Relaxed structures from a DFT study of these cases:
- an O vacancy with added N near the interface of amorphous Al2O3 on amorphous InGaZn4O7
- an O vacancy near the interface of amorphous Al2O3 on amorphous InGaZn4O7

They can include metastable forms and reference structures, such as a clean host or a free molecule. Learned potentials proposed many of the starting structures, and made any amorphous part.

A periodic cell (Al52Ga11In11NO154Zn44, net moment 1 μB), relaxed in r2SCAN:
273
Lattice="11 0 0 0 11 0 0 0 25.5228" pbc="T T T"
Zn 3.545 4.373 0.05
Al 3.611 1.34 0.052
Zn 0.543 1.316 0.206
O 5.495 3.869 0.178
O 8.557 7.752 0.176
Al 10.669 4.564 0.346
Zn 2.247 6.949 0.368
Zn 10.511 7.894 0.448
Zn 5.081 8.63 0.384
Ga 6.64 0.496 0.513
O 7 9.726 0.581
In 7.559 5.816 0.671
O 3.198 8.827 0.79
Zn 8.615 2.296 1.429
O 2.984 5.588 1.444
O 6.005 7.196 1.435
O 3.945 1.861 1.71
O 10.419 1.545 1.841
O 6.869 1.358 2.123
O 7.754 3.974 2.069
O 10.843 4.459 2.139
O 0.864 7.593 2.093
In 7.745 8.451 2.124
In 5.695 3.184 2.277
Zn 4.456 6.508 2.382
Zn 1.342 5.691 2.577
O 8.683 6.592 2.565
Zn 2.357 8.886 2.628
Zn 10.726 10.886 2.808
O 9.54 9.358 2.962
O 1.675 10.668 3.048
Ga 3.05 0.941 3.062
Zn 0.332 2.767 3.168
O 4.869 4.868 3.325
Zn 10.482 7.676 3.533
In 8.943 4.81 3.639
O 3.799 7.904 3.617
O 6.955 9.58 3.661
O 2.159 2.424 3.809
O 4.409 10.972 3.825
Zn 6.319 0.611 3.852
O 5.484 2.499 4.392
O 1.95 5.457 4.441
Zn 5.259 8.956 4.446
Ga 8.653 10.013 4.609
O 10.203 3.36 4.71
In 3.427 3.837 4.668
O 10.293 0.16 4.801
Zn 5.744 5.749 4.828
O 0.931 8.373 4.844
O 9.953 6.299 5.034
Zn 2.609 7.293 5.065
Zn 1.036 10.322 5.227
O 7.566 5.004 5.275
O 7.679 0.439 5.361
O 6.363 7.379 5.567
Zn 4.332 0.545 5.697
In 0.381 4.821 5.744
O 8.928 8.636 5.805
Zn 9.449 1.574 5.918
Ga 8.137 6.855 5.916
O 4.654 4.658 6.09
O 2.475 0.257 6.169
In 6.466 3.236 6.178
O 5.08 9.766 6.212
O 1.852 3.581 6.648
In 10.765 7.963 6.598
O 3.293 7.73 6.808
Zn 6.67 10.792 6.924
O 5.429 1.462 7.05
Zn 1.546 1.651 7.013
O 8.225 2.476 7.147
Zn 5.398 8.158 7.247
O 0.591 6.175 7.409
O 0.801 9.53 7.428
Zn 2.872 9.606 7.382
O 10.736 1.495 7.593
O 8.74 6.874 7.736
Zn 4.699 5.128 7.96
O 6.262 4.044 8.207
Zn 2.372 6.793 8.181
O 6.798 9.585 8.427
Zn 9.725 2.873 8.543
Ga 1.988 3.834 8.508
O 5.602 6.76 8.54
Zn 4.259 1.201 8.579
Zn 0.085 10.851 8.636
Zn 7.016 2.358 8.785
O 2.587 2.132 8.905
Zn 7.307 5.629 8.854
Zn 10.231 5.731 8.895
O 3.878 10.311 8.91
O 3.126 5.135 9.102
In 8.397 8.489 9.203
O 8.799 4.473 9.348
O 0.398 4.037 9.373
O 9.548 10.161 9.685
O 2.324 7.785 9.773
O 5.721 1.396 9.93
O 8.576 2.054 10.088
Zn 5.706 10.217 10.051
O 10.37 7.184 10.183
O 1.18 -0.001 10.27
O 7.532 7.057 10.447
Zn 5.543 7.29 10.395
In 2.856 9.626 10.668
Ga 8.549 0.366 10.791
Ga 1.023 7.321 10.943
In 2.177 1.718 11.008
Ga 8.442 3.701 11.104
Zn 3.505 5.118 11.126
O 4.757 8.837 11.235
Zn 0.383 4.402 11.335
O 7.196 10.306 11.313
Ga 5.437 2.467 11.39
O 6.622 3.904 11.352
Zn 10.802 10.055 11.434
O 3.742 3.215 11.52
O 3.541 0.321 11.779
Zn 8.977 6.93 11.782
O 9.611 4.969 11.857
O 1.692 5.807 11.911
O 4.928 6.144 11.932
O 1.188 8.817 11.999
O 0.69 2.671 12.103
O 9.703 0.428 12.212
O 9.406 8.642 12.642
Zn 6.457 5.315 12.757
O 8.507 2.756 12.962
Zn 4.753 7.859 12.973
Zn 7.769 9.609 13.029
O 5.697 1.597 13.104
Ga 10.2 1.978 13.132
Al 4.154 0.542 13.393
O 7.996 6.205 13.63
Al 1.975 6.089 13.74
Zn 0.025 8.599 13.666
O 3.016 7.516 13.845
Zn 9.523 5.071 13.863
Zn 4.261 3.346 13.998
Ga 7.104 2.442 14.121
O 6.346 8.325 14.097
O 3.212 1.732 14.16
Zn 1.544 2.698 14.187
O 2.679 4.527 14.22
O 0.327 6.717 14.232
O 0.261 1.177 14.328
O 6.139 4.086 14.312
O 4.21 9.989 14.331
O 10.703 3.77 14.441
O 7.197 10.648 14.605
O 1.24 9.62 14.815
Al 2.842 8.891 14.927
Al 7.57 7.316 14.973
Al 5.773 9.769 15.248
Al 0.375 10.998 15.543
O 7.841 1.916 15.764
O 9.045 7.931 15.784
O 9.705 10.487 15.946
Al 8.106 0.201 15.98
Al 5.828 4.779 16.046
O 4.273 5.708 16.024
Al 10.962 6.798 16.019
O 4.582 3.253 16.144
O 1.633 3.069 16.22
Al 0.022 4.081 16.176
Al 2.928 4.395 16.175
O 6.806 6.383 16.247
N 1.397 5.629 16.279
O 9.781 5.535 16.397
O 5.328 0.178 16.54
O 3.117 8.337 16.566
O 6.281 8.887 16.699
O 7.3 4.155 16.963
Al 9.701 9.047 16.973
O 0.904 0.45 17.082
Al 4.845 1.798 17.114
O 0.276 8.241 17.067
O 9.997 3.069 17.204
Al 1.617 1.921 17.538
Al 8.04 2.62 17.473
Al 8.401 5.417 17.49
Al 3.495 6.464 17.465
O 7.726 10.938 17.711
Al 6.37 7.479 17.819
Al 1.878 8.635 17.82
O 3.299 1.496 17.951
O 3.098 4.699 17.978
Al 6.058 10.247 17.973
O 6.19 2.314 18.209
O 4.997 6.557 18.468
O 7.722 6.629 18.598
O 2.385 7.187 18.639
O 9.474 9.433 18.687
O 8.877 1.881 18.945
O 1.129 2.911 18.929
O 2.229 9.997 18.852
Al 10.234 3.129 19.04
O 9.095 4.575 19.046
O 5.961 8.826 19.091
Al 8.944 0.137 19.214
O 5.091 0.128 19.334
Al 3.331 0.312 19.26
Al 2.5 4.142 19.518
Al 5.744 3.079 19.712
O 3.947 3.079 20.127
O 6.434 4.679 20.064
O 1.111 5.278 20.064
Al 8.16 5.62 20.145
Al 5.173 5.913 20.105
Al 9.99 8.487 20.066
O 0.714 8.395 20.165
O 10.677 0.244 20.275
Al 1.996 6.946 20.344
Al 1.177 10.125 20.431
O 9.341 6.968 20.47
Al 5.026 8.631 20.583
O 7.77 10.844 20.551
O 3.55 5.56 20.656
O 2.448 0.397 20.799
Al 6.107 0.333 20.856
O 10.502 3.044 20.907
O 3.298 8.322 20.993
O 5.928 2.058 21.153
O 5.839 7.146 21.206
Al 0.533 4.369 21.428
Al 10.731 1.447 21.646
O 9.496 9.172 21.643
O 5.304 9.976 21.668
Al 4.293 2.605 21.855
O 2.145 3.768 22.047
O 8.341 5.54 22.026
O 1.81 6.627 22.152
Al 9.013 7.287 22.192
Al 8.412 10.495 22.223
O 0.952 10.04 22.375
O 9.232 1.141 22.526
Al 3.261 5.318 22.519
Al 2.342 0.304 22.586
O 3.962 1.131 22.777
O 4.697 4.065 22.829
Al 2.958 8.057 22.761
O 1.056 1.605 22.922
O 6.84 0.311 23.009
O 10.753 4.808 22.973
O 7.621 7.919 23.023
Al 5.96 7.206 23.098
O 4.193 6.812 23.178
Al 8.925 4.58 23.347
O 10.418 7.484 23.286
O 7.531 3.37 23.41
Al 10.61 9.298 23.385
Al 5.066 10.555 23.394
O 3.253 9.834 23.502
Al 7.896 1.654 23.561
Al 0.797 6.345 23.67
Al 1.628 3.246 23.77
O 8.962 9.945 23.894
Al 6.02 4.205 24.016
O 2.259 5.075 24.102
O 5.744 8.858 24.103
O 6.519 5.866 24.227
O 1.922 7.854 24.239
Al 7.697 8.886 24.556
O 3.004 2.719 24.759
Al 2.112 9.559 25.021
O 5.042 0.407 25.094
O 0.377 3.142 25.106
O 9.057 4.724 25.133
O 0.287 9.532 25.102
O 8.019 1.469 25.287
O 0.329 6.134 25.439
O 2.167 0.309 25.52

A periodic cell (Al52Ga11In11NO154Zn44, net moment 1 μB), relaxed in r2SCAN:
273
Lattice="11 0 0 0 11 0 0 0 25.5228" pbc="T T T"
O 2.172 0.327 0.01
Al 3.615 1.357 0.062
Zn 3.56 4.399 0.053
Zn 0.549 1.336 0.214
O 5.514 3.9 0.181
O 8.557 7.758 0.177
Al 10.676 4.584 0.357
Zn 2.243 6.972 0.387
Zn 10.512 7.911 0.445
Zn 5.084 8.64 0.388
Ga 6.642 0.507 0.519
O 7 9.736 0.586
In 7.557 5.821 0.672
O 3.203 8.846 0.8
Zn 8.617 2.309 1.435
O 6.007 7.203 1.437
O 2.988 5.604 1.451
O 3.952 1.879 1.718
O 10.422 1.561 1.845
O 6.871 1.371 2.128
O 7.759 3.988 2.075
O 10.849 4.476 2.148
O 0.871 7.607 2.096
In 7.747 8.458 2.126
In 5.698 3.201 2.284
Zn 4.459 6.522 2.392
Zn 1.35 5.704 2.592
O 8.693 6.605 2.571
Zn 2.361 8.9 2.642
Zn 10.727 10.899 2.809
O 9.542 9.369 2.959
Ga 3.05 0.956 3.066
O 1.676 10.682 3.052
Zn 0.336 2.781 3.175
O 4.87 4.883 3.336
Zn 10.483 7.686 3.535
In 8.947 4.824 3.647
O 3.797 7.912 3.632
O 6.953 9.586 3.661
O 2.161 2.437 3.817
O 4.408 10.984 3.826
Zn 6.316 0.623 3.855
O 5.485 2.515 4.394
O 1.952 5.467 4.454
Zn 5.263 8.962 4.451
Ga 8.652 10.021 4.608
O 10.205 3.37 4.716
In 3.429 3.848 4.681
O 10.289 0.168 4.8
Zn 5.739 5.763 4.843
O 0.93 8.377 4.85
O 9.96 6.307 5.045
Zn 2.61 7.302 5.087
Zn 1.026 10.324 5.234
O 7.567 5.024 5.28
O 7.674 0.444 5.358
O 6.359 7.393 5.579
Zn 4.318 0.546 5.7
In 0.384 4.827 5.76
O 8.929 8.645 5.803
Zn 9.446 1.585 5.912
Ga 8.135 6.868 5.919
O 4.653 4.671 6.106
O 2.464 0.256 6.177
In 6.462 3.25 6.181
O 5.067 9.769 6.215
In 10.762 7.953 6.606
O 1.855 3.59 6.658
O 3.278 7.731 6.839
Zn 6.658 10.803 6.915
O 5.42 1.469 7.047
Zn 1.544 1.661 7.017
O 8.219 2.483 7.135
Zn 5.374 8.161 7.255
O 0.595 6.173 7.433
O 0.794 9.521 7.436
Zn 2.859 9.612 7.396
O 10.73 1.499 7.585
O 8.757 6.896 7.737
Zn 4.696 5.125 7.99
O 6.264 4.045 8.213
Zn 2.369 6.799 8.23
O 6.776 9.614 8.43
Zn 9.724 2.883 8.531
Ga 1.999 3.841 8.521
O 5.608 6.765 8.547
Zn 4.256 1.19 8.576
Zn 0.073 10.855 8.624
Zn 7.01 2.348 8.775
O 2.586 2.125 8.889
Zn 7.313 5.633 8.852
Zn 10.258 5.735 8.94
O 3.876 10.303 8.923
O 3.132 5.13 9.138
In 8.371 8.511 9.161
O 8.807 4.482 9.332
O 0.411 4.015 9.399
O 9.539 10.154 9.68
O 5.71 1.399 9.929
O 2.375 7.735 9.856
O 8.578 2.051 10.056
Zn 5.713 10.232 10.072
O 10.439 7.163 10.243
O 1.189 10.979 10.241
O 7.54 7.082 10.427
Zn 5.535 7.288 10.405
In 2.864 9.615 10.686
Ga 8.579 0.384 10.811
In 2.162 1.706 10.978
Ga 1.084 7.272 11.048
Ga 8.436 3.688 11.09
Zn 3.478 5.117 11.228
O 6.617 3.918 11.338
O 4.781 8.848 11.262
O 7.195 10.37 11.339
Ga 5.429 2.484 11.376
Zn 0.418 4.406 11.355
Zn 10.807 10.006 11.39
O 3.726 3.194 11.515
Zn 8.991 6.96 11.738
O 3.498 0.319 11.814
O 9.617 4.946 11.823
O 1.704 5.774 12.035
O 4.948 6.148 11.951
O 1.203 8.824 12.03
O 9.798 0.44 12.172
O 0.743 2.679 12.151
O 9.396 8.669 12.636
Zn 6.488 5.32 12.762
O 8.467 2.648 12.864
Zn 4.738 7.844 12.996
Zn 7.739 9.595 13.016
O 5.644 1.639 13.121
Ga 10.2 2 13.12
Al 4.131 0.531 13.417
O 8.022 6.248 13.6
Zn 0.015 8.607 13.663
Zn 9.679 5.28 13.772
O 2.997 7.523 13.875
Zn 4.329 3.259 14.013
Al 1.979 6.056 14.004
Ga 7.127 2.437 14.097
Zn 1.588 2.7 14.149
O 6.356 8.316 14.12
O 2.755 4.429 14.203
O 0.189 6.684 14.18
O 3.204 1.661 14.294
O 6.212 4.089 14.32
O 4.233 9.974 14.328
O 0.226 1.252 14.395
O 10.532 3.729 14.383
O 7.206 10.643 14.602
O 1.23 9.631 14.824
Al 2.847 8.92 14.93
Al 7.619 7.326 14.967
Al 5.792 9.755 15.259
Al 0.374 0.015 15.549
O 7.797 1.909 15.753
O 9.134 7.833 15.825
Al 8.12 0.205 15.97
Al 5.938 4.782 16.042
O 4.409 5.706 16.019
Al 0.076 6.817 16.021
O 9.709 10.456 15.958
O 4.606 3.242 16.119
Al 10.747 3.802 16.106
Al 3.046 4.437 16.122
N 1.842 6.098 16.052
O 1.5 3.32 16.249
O 6.914 6.371 16.249
O 5.322 0.155 16.553
O 10.076 5.44 16.559
O 3.168 8.42 16.578
O 6.4 8.905 16.706
O 0.917 0.576 17.042
O 7.39 4.149 16.991
Al 9.727 9.02 16.991
Al 4.836 1.789 17.091
O 0.318 8.262 17.099
O 9.857 2.871 17.24
Al 3.474 6.464 17.414
Al 1.621 2.041 17.517
Al 7.961 2.534 17.53
Al 8.51 5.407 17.518
O 7.733 0.047 17.723
Al 6.411 7.472 17.816
Al 1.923 8.652 17.842
O 3.285 1.557 17.931
O 3.116 4.688 17.939
Al 6.08 10.262 17.984
O 6.155 2.335 18.201
O 5.018 6.561 18.436
O 7.774 6.626 18.593
O 2.45 7.22 18.662
O 9.45 9.451 18.689
O 2.212 10.053 18.837
O 1.091 2.957 18.925
O 8.78 1.925 19.105
Al 10.195 3.099 19.098
O 9.168 4.599 19.074
O 5.965 8.837 19.083
Al 3.317 0.366 19.248
O 5.079 0.147 19.329
Al 8.935 0.165 19.256
Al 2.512 4.188 19.495
Al 5.734 3.1 19.717
O 3.936 3.098 20.119
O 6.45 4.693 20.055
O 1.138 5.306 20.075
Al 5.189 5.936 20.079
Al 9.996 8.513 20.072
Al 8.187 5.63 20.153
O 0.723 8.424 20.154
O 10.669 0.269 20.269
Al 2.02 6.974 20.352
Al 1.178 10.157 20.425
O 9.351 6.993 20.48
Al 5.027 8.651 20.58
O 7.747 10.821 20.566
O 3.571 5.579 20.651
O 2.442 0.434 20.796
Al 6.093 0.351 20.862
O 10.523 3.049 20.945
O 3.301 8.351 21.003
O 5.911 2.076 21.152
O 5.846 7.165 21.195
Al 0.562 4.38 21.432
Al 10.737 1.448 21.674
O 9.512 9.197 21.653
O 5.296 9.993 21.672
Al 4.267 2.632 21.856
O 8.361 5.553 22.031
O 2.174 3.774 22.057
O 1.826 6.647 22.157
Al 9.025 7.302 22.2
Al 8.398 10.494 22.237
O 0.947 10.075 22.369
O 9.229 1.139 22.532
Al 3.28 5.338 22.52
Al 2.345 0.325 22.589
O 3.961 1.151 22.78
O 4.709 4.085 22.828
Al 2.969 8.077 22.771
O 1.062 1.623 22.944
O 6.834 0.328 23.017
O 10.777 4.824 22.976
O 7.627 7.944 23.013
Al 5.969 7.223 23.089
O 4.206 6.831 23.176
Al 8.946 4.589 23.35
O 10.431 7.503 23.291
O 7.545 3.384 23.41
Al 10.612 9.32 23.385
Al 5.066 10.574 23.399
O 3.252 9.855 23.508
Al 7.897 1.666 23.566
Al 0.812 6.363 23.675
Al 1.64 3.268 23.784
O 8.96 9.956 23.906
Al 6.034 4.223 24.012
O 2.273 5.096 24.105
O 5.748 8.872 24.104
O 6.533 5.885 24.217
O 1.933 7.872 24.247
Al 7.695 8.896 24.562
O 3.019 2.741 24.768
Al 2.117 9.578 25.031
O 5.043 0.422 25.1
O 0.389 3.164 25.118
O 9.067 4.737 25.136
O 0.292 9.55 25.101
O 8.019 1.482 25.292
O 0.335 6.152 25.443

A periodic cell (Al52Ga11In11NO154Zn44, charge +1), relaxed in r2SCAN:
273
Lattice="11 0 0 0 11 0 0 0 25.5228" pbc="T T T"
Al 3.606 1.376 0.035
Zn 3.529 4.408 0.038
Zn 0.537 1.351 0.206
O 5.482 3.897 0.159
O 8.54 7.762 0.17
Al 10.656 4.588 0.352
Zn 2.213 7.001 0.409
Zn 10.491 7.911 0.44
Zn 5.071 8.653 0.387
Ga 6.633 0.51 0.511
O 6.985 9.739 0.584
In 7.536 5.822 0.667
O 3.191 8.865 0.799
Zn 8.609 2.31 1.426
O 2.971 5.608 1.435
O 5.995 7.206 1.427
O 3.937 1.881 1.699
O 10.411 1.556 1.839
O 6.865 1.369 2.122
O 7.742 3.985 2.063
O 10.832 4.47 2.145
O 0.869 7.599 2.09
In 7.736 8.456 2.121
In 5.687 3.19 2.261
Zn 4.452 6.512 2.373
Zn 1.34 5.689 2.584
O 8.684 6.602 2.566
Zn 2.356 8.896 2.642
Zn 10.71 10.892 2.798
Ga 3.048 0.946 3.046
O 9.535 9.358 2.962
O 1.665 10.678 3.044
Zn 0.329 2.77 3.167
O 4.867 4.87 3.313
Zn 10.473 7.67 3.518
In 8.942 4.811 3.63
O 3.795 7.9 3.615
O 6.951 9.576 3.666
Zn 6.32 0.603 3.839
O 2.154 2.421 3.81
O 4.405 10.968 3.804
O 5.467 2.492 4.389
O 1.95 5.443 4.444
Zn 5.25 8.955 4.436
In 3.437 3.829 4.65
Ga 8.654 10.001 4.614
O 10.2 3.354 4.712
O 10.294 0.151 4.803
Zn 5.749 5.743 4.816
O 0.938 8.369 4.829
O 9.953 6.298 5.034
Zn 2.612 7.277 5.061
Zn 1.054 10.32 5.19
O 7.565 4.99 5.27
O 7.673 0.429 5.358
O 6.371 7.373 5.555
Zn 4.333 0.554 5.673
In 0.379 4.811 5.744
O 8.929 8.632 5.825
Zn 9.447 1.557 5.911
Ga 8.143 6.843 5.909
O 4.659 4.647 6.079
O 2.479 0.253 6.157
In 6.466 3.225 6.166
O 5.045 9.754 6.21
In 10.78 7.962 6.582
O 1.836 3.562 6.668
O 3.301 7.696 6.806
Zn 6.656 10.762 6.903
O 5.431 1.445 7.048
Zn 1.524 1.637 6.975
O 8.231 2.46 7.142
Zn 5.396 8.127 7.223
O 0.584 6.164 7.41
O 0.836 9.496 7.441
Zn 2.902 9.59 7.353
O 10.74 1.454 7.611
O 8.722 6.83 7.735
Zn 4.698 5.106 7.943
O 6.254 4.007 8.213
Zn 2.362 6.782 8.178
O 6.789 9.554 8.405
Zn 9.74 2.839 8.535
Ga 1.982 3.802 8.521
O 5.613 6.731 8.523
Zn 4.25 1.169 8.563
Zn 0.114 10.808 8.647
Zn 7.022 2.309 8.749
Zn 7.314 5.59 8.817
Zn 10.242 5.706 8.889
O 3.854 10.292 8.919
O 2.595 2.112 8.95
O 3.129 5.108 9.095
In 8.366 8.434 9.185
O 8.812 4.432 9.322
O 0.409 4.019 9.412
O 9.557 10.083 9.662
O 2.33 7.733 9.795
O 5.743 1.344 9.907
Zn 5.692 10.168 10.024
O 8.595 2.004 10.103
O 10.365 7.132 10.207
O 1.145 10.941 10.324
Zn 5.553 7.246 10.375
O 7.537 6.996 10.452
Ga 8.528 0.282 10.718
In 2.842 9.585 10.68
In 2.167 1.669 11.014
Ga 1.021 7.273 10.952
Ga 8.46 3.681 11.054
Zn 3.52 5.118 11.07
O 4.756 8.799 11.193
O 7.208 10.202 11.276
Ga 5.478 2.408 11.36
O 6.659 3.842 11.372
Zn 0.392 4.368 11.376
Zn 10.759 9.898 11.435
O 3.794 3.211 11.566
O 3.537 0.296 11.783
Zn 8.973 6.865 11.8
O 9.608 4.909 11.869
O 1.695 5.778 11.945
O 4.941 6.101 11.921
O 1.181 8.735 12.05
O 0.649 2.599 12.107
O 9.621 0.273 12.207
O 9.44 8.541 12.711
Zn 6.457 5.268 12.756
Zn 4.838 7.864 12.929
Ga 10.165 1.797 13.027
Zn 7.819 9.6 13.031
O 5.712 1.55 13.082
O 8.57 2.771 13.077
Al 4.137 0.564 13.399
Zn 4.233 3.395 13.695
Al 2.095 6.127 13.72
O 7.992 6.117 13.659
O 3.133 7.552 13.798
Zn 0.029 8.482 13.779
Zn 9.38 4.805 13.868
O 3.194 1.803 14.103
Ga 7.086 2.378 14.149
O 6.381 8.348 14.054
Zn 1.478 2.72 14.183
O 2.74 4.555 14.209
O 6.092 4.02 14.306
O 4.215 10.032 14.338
O 0.138 1.267 14.413
O 10.895 4.024 14.536
O 0.689 6.799 14.593
O 7.223 10.663 14.603
O 1.255 9.684 14.765
Al 2.841 8.924 14.863
Al 7.555 7.3 14.952
Al 5.785 9.788 15.226
Al 0.372 0.013 15.545
O 7.831 1.895 15.801
O 8.877 8.009 15.842
Al 8.117 0.178 16.008
Al 3.061 4.32 16.035
Al 5.856 4.787 16.036
O 4.27 5.704 16.02
O 9.73 10.492 15.995
O 1.702 3.042 16.213
O 6.725 6.402 16.193
O 4.607 3.299 16.267
Al 0.106 4.071 16.281
Al 0.337 6.72 16.329
O 5.346 0.213 16.537
O 3.06 8.343 16.518
O 10.005 5.627 16.601
N 1.676 5.472 16.741
O 6.143 8.876 16.688
O 7.409 4.209 16.903
Al 9.684 9.018 16.982
O 0.987 0.43 17.064
O 0.311 8.287 17.131
Al 4.893 1.807 17.157
O 10.005 3.085 17.22
Al 3.481 6.622 17.355
Al 1.666 1.909 17.546
Al 8.053 2.644 17.467
Al 8.53 5.415 17.546
O 7.705 10.881 17.723
O 2.66 4.921 17.845
Al 6.354 7.44 17.766
Al 1.906 8.756 17.849
O 3.339 1.53 17.99
Al 6.027 10.218 17.967
O 6.248 2.37 18.217
O 4.973 6.473 18.4
O 7.722 6.62 18.567
O 2.463 7.319 18.658
O 9.491 9.444 18.698
O 8.884 1.866 18.923
O 1.137 2.939 18.913
O 2.262 10.076 18.898
Al 10.227 3.113 19.062
O 9.095 4.566 19.102
O 5.902 8.786 19.073
Al 8.924 0.126 19.205
O 5.122 0.148 19.337
Al 3.368 0.368 19.314
Al 2.407 4.204 19.575
Al 5.765 3.13 19.709
O 3.943 3.187 20.041
O 6.431 4.725 20.078
O 1.048 5.352 20.064
Al 5.154 5.948 20.082
Al 10.002 8.521 20.084
Al 8.143 5.651 20.157
O 0.727 8.448 20.175
O 10.687 0.277 20.283
Al 2.004 7.023 20.345
O 9.321 7.009 20.466
Al 1.185 10.181 20.462
O 3.503 5.61 20.594
Al 5.01 8.663 20.592
O 7.77 10.859 20.558
O 2.454 0.469 20.83
Al 6.118 0.367 20.882
O 10.508 3.061 20.907
O 3.287 8.371 21.019
O 5.875 2.096 21.133
O 5.813 7.166 21.197
Al 0.485 4.426 21.43
Al 10.731 1.469 21.661
O 9.51 9.205 21.659
O 5.29 10.009 21.668
Al 4.243 2.655 21.819
O 2.135 3.805 21.98
O 8.343 5.572 22.029
O 1.804 6.662 22.149
Al 9.009 7.317 22.196
Al 8.412 10.52 22.231
O 0.948 10.092 22.395
O 9.229 1.168 22.533
Al 3.241 5.361 22.502
Al 2.339 0.353 22.619
O 3.955 1.186 22.781
O 4.674 4.112 22.788
Al 2.954 8.093 22.78
O 1.05 1.656 22.93
O 6.827 0.353 22.981
O 10.738 4.831 22.983
O 7.608 7.953 23.008
Al 5.95 7.229 23.091
O 4.183 6.835 23.168
O 10.415 7.512 23.291
O 7.513 3.396 23.397
Al 8.903 4.609 23.358
Al 10.601 9.33 23.395
Al 5.058 10.585 23.395
O 3.249 9.87 23.512
Al 7.886 1.685 23.56
Al 0.797 6.375 23.677
Al 1.612 3.284 23.76
O 8.945 9.971 23.904
Al 5.995 4.23 23.992
O 2.237 5.09 24.069
O 5.734 8.882 24.1
O 6.514 5.886 24.206
O 1.921 7.878 24.251
Al 7.682 8.902 24.556
O 2.996 2.758 24.744
Al 2.104 9.591 25.03
O 5.038 0.437 25.086
O 0.372 3.173 25.108
O 9.043 4.741 25.139
O 0.278 9.552 25.112
O 8.005 1.49 25.282
O 0.32 6.154 25.44
O 2.159 0.347 25.498
